Relaxed structures: Si/Si0.5Ge0.5 on Si0.84375Ge0.15625(001)

Each layer is strained to the substrate's lattice, and an alloy is one quasirandom cell.

A superlattice of the two layers (Ge22Si74), relaxed in r2SCAN:
96
Lattice="7.7301 0 0 0 7.7301 0 0 0 32.9629" pbc="T T T"
Si 0 0 0.686
Si 3.865 0 0.652
Si 0 3.865 0.696
Si 3.865 3.865 0.661
Si 1.94 0.006 2.017
Si 1.94 3.86 2.026
Si 5.79 3.871 2.026
Si 5.79 7.725 2.017
Si 1.936 1.93 3.38
Si 5.794 1.93 3.371
Si 1.936 5.8 3.371
Si 5.794 5.8 3.38
Si 3.867 1.932 4.731
Si 7.729 1.932 4.726
Si 0.002 5.798 4.726
Si 3.863 5.798 4.731
Si 0 0 6.08
Si 3.865 0 6.083
Si 0 3.865 6.08
Si 3.865 3.865 6.083
Si 1.932 0 7.434
Si 5.798 0 7.434
Si 1.932 3.865 7.435
Si 5.798 3.865 7.435
Si 1.933 1.932 8.787
Si 5.798 1.932 8.787
Si 1.933 5.798 8.787
Si 5.798 5.798 8.787
Si 0 1.931 10.139
Si 3.865 1.931 10.141
Si 0 5.799 10.139
Si 3.865 5.799 10.141
Si 0 0 11.495
Si 3.865 0 11.498
Si 0 3.865 11.488
Si 3.865 3.865 11.491
Si 1.931 3.867 12.841
Si 5.8 3.863 12.841
Si 5.799 0.002 12.852
Si 1.931 7.729 12.852
Si 1.928 1.939 14.195
Si 5.802 1.938 14.204
Si 1.928 5.792 14.204
Si 5.802 5.792 14.195
Si 3.86 1.955 15.54
Si 3.87 5.775 15.54
Si 0.005 1.954 15.554
Si 7.725 5.776 15.554
Ge 0 0 16.941
Ge 3.865 0 16.919
Si 0 3.865 16.926
Si 3.865 3.865 16.908
Si 5.789 0.022 18.328
Si 5.791 3.844 18.266
Si 1.939 3.887 18.266
Si 1.941 7.708 18.328
Ge 1.959 1.949 19.673
Si 5.771 1.95 19.664
Si 1.959 5.78 19.664
Ge 5.771 5.781 19.673
Si 3.894 1.962 21.068
Ge 7.698 1.963 21.076
Ge 0.033 5.767 21.076
Si 3.836 5.768 21.068
Ge 3.865 0 22.437
Si 3.865 3.865 22.438
Ge 0 0 22.5
Si 0 3.865 22.495
Ge 1.951 0.032 23.924
Ge 1.948 3.835 23.863
Ge 5.782 3.896 23.863
Ge 5.779 7.699 23.924
Ge 5.768 1.95 25.32
Si 1.963 1.952 25.319
Ge 1.962 5.78 25.32
Si 5.767 5.778 25.319
Ge 0.032 1.965 26.715
Si 3.837 1.965 26.713
Si 3.893 5.765 26.713
Ge 7.699 5.765 26.715
Ge 0 0 28.144
Ge 3.865 0 28.083
Si 0 3.865 28.148
Si 3.865 3.865 28.093
Si 5.779 0.03 29.508
Si 5.782 3.836 29.469
Si 1.948 3.894 29.469
Si 1.951 7.701 29.508
Ge 1.966 1.94 30.856
Si 5.764 1.941 30.865
Si 1.966 5.789 30.865
Ge 5.764 5.79 30.856
Si 3.887 1.939 32.269
Ge 7.705 1.938 32.259
Ge 0.025 5.792 32.259
Si 3.843 5.791 32.269
